Relaxed structures from a DFT study of a free-standing (0001) film of 10 cation layers cut from wurtzite (P63mc) AlN; 2×2 cell, with 3 × (OH⁻ added on the positive face and H⁺ added on the negative face) per 33 Å² cell

They can include metastable forms, forms that only their symmetry keeps from distorting, and reference structures, such as a clean host or a free molecule. Many lattices were held, and may come from another functional. Learned potentials proposed many of the starting structures, and made any amorphous part.

A film (40 Al, 6 H, 40 N and 3 O atoms), relaxed in r2SCAN+rVV10:
89
Lattice="6.2034 0 0 3.1017 5.3723 0 0 0 40.3" pbc="T T F"
H 4.656 0.883 7.005
H 3.094 3.588 7.005
H 6.217 3.588 7.005
N 1.554 0.896 8.048
N 4.656 0.897 8.028
N 3.106 3.581 8.028
N 6.205 3.581 8.028
Al 3.047 1.757 8.595
Al 6.265 1.757 8.595
Al 4.656 4.544 8.595
Al 7.757 4.477 8.627
N 3.119 1.798 10.485
N 6.193 1.798 10.485
N 4.656 4.461 10.485
N 7.758 4.477 10.484
Al 1.554 0.895 11.07
Al 4.656 0.905 11.112
Al 3.114 3.576 11.112
Al 6.198 3.576 11.112
N 1.555 0.895 12.966
N 4.657 0.893 12.987
N 3.104 3.581 12.987
N 6.209 3.582 12.987
Al 3.102 1.788 13.595
Al 6.211 1.788 13.594
Al 4.657 4.48 13.594
Al 7.758 4.476 13.603
N 3.105 1.789 15.475
N 6.209 1.789 15.475
N 4.657 4.477 15.475
N 7.758 4.476 15.48
Al 1.555 0.894 16.092
Al 4.657 0.895 16.091
Al 3.106 3.58 16.091
Al 6.207 3.58 16.091
N 1.554 0.894 17.971
N 4.656 0.894 17.971
N 3.106 3.58 17.971
N 6.206 3.58 17.97
Al 3.104 1.789 18.586
Al 6.207 1.79 18.586
Al 4.656 4.475 18.587
Al 7.757 4.475 18.585
N 3.103 1.789 20.464
N 6.207 1.79 20.465
N 4.656 4.476 20.467
N 7.756 4.474 20.465
Al 1.553 0.894 21.082
Al 4.655 0.894 21.076
Al 3.104 3.58 21.079
Al 6.206 3.58 21.085
N 1.551 0.895 22.963
N 4.654 0.894 22.952
N 3.104 3.579 22.958
N 6.204 3.58 22.968
Al 3.107 1.787 23.572
Al 6.199 1.785 23.579
Al 4.65 4.477 23.579
Al 7.76 4.48 23.572
N 3.109 1.784 25.449
N 7.764 4.483 25.45
N 6.192 1.783 25.461
N 4.646 4.479 25.461
Al 6.213 3.585 26.034
Al 1.558 0.908 26.065
Al 4.641 0.888 26.106
Al 3.095 3.566 26.078
N 1.555 0.925 27.938
N 6.225 3.592 27.89
N 4.643 0.882 28.021
N 3.098 3.552 27.955
Al 6.202 1.825 28.488
Al 4.665 4.478 28.452
Al 7.762 4.439 28.6
Al 3.093 1.786 28.703
N 4.707 4.508 30.25
O 6.287 1.941 30.281
O 7.757 4.25 30.393
N 2.998 1.769 30.635
Al 1.366 0.825 30.951
Al 3.347 3.65 31.234
Al 6.081 3.658 31.173
Al 4.56 1.039 31.677
N 6.257 0.1 32.192
O 4.783 2.771 32.229
N 6.593 4.999 32.61
H 5.751 5.206 33.147
H 0.163 0.133 33.204
H 7.21 4.564 33.295

A film (40 Al, 6 H, 40 N and 3 O atoms), relaxed in r2SCAN+rVV10:
89
Lattice="6.2034 0 0 3.1017 5.3723 0 0 0 40.3" pbc="T T F"
H 4.649 0.885 6.979
H 3.087 3.59 6.979
H 6.211 3.59 6.979
N 1.547 0.898 8.022
N 4.649 0.899 8.002
N 3.099 3.583 8.002
N 6.199 3.583 8.002
Al 3.04 1.76 8.569
Al 6.258 1.76 8.569
Al 4.649 4.546 8.569
Al 7.751 4.479 8.602
N 3.112 1.801 10.459
N 6.186 1.801 10.459
N 4.649 4.464 10.459
N 7.751 4.479 10.458
Al 1.547 0.898 11.045
Al 4.649 0.908 11.087
Al 3.107 3.579 11.087
Al 6.191 3.579 11.087
N 1.547 0.898 12.941
N 4.649 0.896 12.962
N 3.097 3.585 12.962
N 6.201 3.585 12.962
Al 3.095 1.791 13.57
Al 6.204 1.791 13.57
Al 4.649 4.484 13.57
Al 7.751 4.48 13.577
N 3.097 1.793 15.45
N 6.201 1.793 15.45
N 4.649 4.481 15.449
N 7.751 4.48 15.454
Al 1.547 0.898 16.067
Al 4.649 0.899 16.065
Al 3.099 3.584 16.065
Al 6.199 3.584 16.065
N 1.547 0.898 17.946
N 4.649 0.899 17.945
N 3.099 3.585 17.944
N 6.199 3.585 17.944
Al 3.098 1.795 18.56
Al 6.2 1.795 18.56
Al 4.649 4.48 18.561
Al 7.75 4.48 18.559
N 3.099 1.794 20.439
N 6.201 1.794 20.44
N 4.65 4.479 20.441
N 7.751 4.478 20.439
Al 1.549 0.898 21.054
Al 4.65 0.898 21.051
Al 3.098 3.584 21.056
Al 6.201 3.584 21.059
N 1.55 0.897 22.932
N 4.65 0.897 22.926
N 3.098 3.584 22.936
N 6.201 3.583 22.942
Al 3.103 1.79 23.547
Al 6.2 1.785 23.546
Al 4.646 4.481 23.551
Al 7.753 4.486 23.551
N 3.108 1.789 25.424
N 6.201 1.778 25.422
N 4.644 4.481 25.433
N 7.752 4.491 25.433
Al 3.091 3.571 26.04
Al 6.202 3.57 26.004
Al 1.559 0.908 26.052
Al 4.651 0.909 26.078
N 1.575 0.909 27.929
N 3.074 3.567 27.915
N 6.202 3.554 27.859
N 4.659 0.911 27.992
Al 4.66 4.462 28.427
Al 7.713 4.463 28.46
Al 6.242 1.801 28.57
Al 3.102 1.801 28.679
N 4.673 4.401 30.226
O 7.637 4.334 30.255
O 6.422 1.902 30.366
N 3.078 1.89 30.6
Al 3.062 3.8 30.891
Al 1.58 0.65 31.2
Al 6.068 3.616 31.167
Al 4.526 0.875 31.649
O 9.226 5.28 32.013
N 6.173 5.22 32.325
N 5.2 2.457 32.598
H 4.562 3.028 33.152
H 5.88 2.116 33.278
H 6.088 5.049 33.321
